Relaxed point defects in NbTi4N5 (C2/m)

Each is one defect in a periodic cell, named by the atoms that it adds and removes. Nearby atoms may have rearranged, and its site needn't be the most stable one. Unless it was free, the lattice is the bulk crystal's, which may come from another functional.

One interstitial H atom (HN10Nb2Ti8), relaxed in r2SCAN with the lattice free:
21
Lattice="-5.0694 1.4996 0.022 -0.0156 -6.0498 -0.0215 1.3575 -1.486 6.4683" pbc="T T T"
N -1.43 -4.539 0.703
N -1.492 -1.517 0.685
Ti -2.837 -0.02 1.255
Ti -2.825 -2.988 1.356
N -4.139 -4.546 1.978
N -4.121 -1.54 1.998
Ti -0.473 -4.526 2.54
Ti -0.35 -1.592 2.47
N -1.894 -5.996 3.186
N -1.87 -3.015 3.233
H -1.625 -0.792 3.747
Ti -3.311 -4.509 3.904
Ti -3.394 -1.607 3.957
N 0.374 -4.533 4.486
N 0.41 -1.483 4.475
Ti -0.932 -3.005 5.144
Ti -0.825 -5.965 5.318
N -2.223 -1.479 5.741
N -2.287 -4.534 5.806
Nb -3.705 -2.963 6.477
Nb -3.697 -0.069 6.489
